Relaxed surfaces of CuC20Ti24S16Hf8 (P3m1)

Miller indices refer to the conventional cell with roughly a = 6.5 Å, c = 25.5 Å. A slab's termination, or an adsorbate's site, needn't be the most stable one. Unless it was free, the lattice is the bulk crystal's, which may come from another functional.

A (0001) slab with O added as an adsorbate (C20CuHf8OS16Ti24), relaxed in r2SCAN with the first 36 atoms held:
70
Lattice="6.4637 0 0 -3.2318 5.5977 0 0 0 38.2516" pbc="T T F"
S 0 1.866 6.248
S 3.232 1.866 6.247
S -1.616 4.665 6.248
S 1.616 4.665 6.248
Ti 0 0 7.756
Ti -1.615 2.8 7.756
Ti 1.615 2.8 7.756
Ti 0 5.596 7.756
C 1.616 0.933 8.953
C 4.848 0.933 8.953
C 0 3.732 8.954
C 3.232 3.732 8.953
Hf 0 1.863 10.293
Hf 3.232 1.866 10.28
Hf -1.619 4.666 10.293
Hf 1.619 4.666 10.293
C 0 0 11.696
C 3.232 0 11.697
C -1.616 2.799 11.697
C 1.616 2.799 11.697
Ti 1.617 0.933 12.77
Ti 4.847 0.933 12.77
Ti 0 3.732 12.77
Ti 3.232 3.731 12.77
S 0 1.866 14.46
S 3.232 1.866 14.461
S -1.616 4.665 14.46
S 1.616 4.665 14.46
Ti 1.616 0.933 16.164
Ti 4.848 0.933 16.164
Ti 0 3.732 16.164
Ti 3.232 3.732 16.164
C 0 0 17.258
C 3.232 0 17.258
C -1.616 2.799 17.258
C 1.616 2.799 17.258
Ti 0 1.866 18.358
Ti 3.232 1.866 18.357
Ti -1.616 4.665 18.358
Ti 1.616 4.665 18.358
S 1.616 0.933 20.054
S 4.848 0.933 20.054
S 0 3.732 20.054
S 3.232 3.732 20.054
Ti 3.232 1.866 21.748
Ti 0 1.866 21.751
Ti -1.615 4.664 21.751
Ti 1.615 4.664 21.751
C 0 0 22.817
C -1.614 2.8 22.817
C 1.614 2.8 22.817
C 0 5.595 22.817
Hf 1.616 0.933 24.204
Hf 4.848 0.933 24.204
Hf 0 3.732 24.224
Hf 3.232 3.732 24.204
C 0 1.868 25.578
C 3.232 1.866 25.584
C -1.614 4.664 25.578
C 1.614 4.664 25.578
Ti 0 0 26.668
Ti 3.232 0.028 26.709
Ti 1.641 2.785 26.709
Ti 4.823 2.785 26.709
S 0 3.732 28.239
S 1.54 0.889 28.298
S 4.923 0.889 28.298
S 3.232 3.819 28.298
Cu 3.232 1.866 29.204
O 0 3.732 29.732
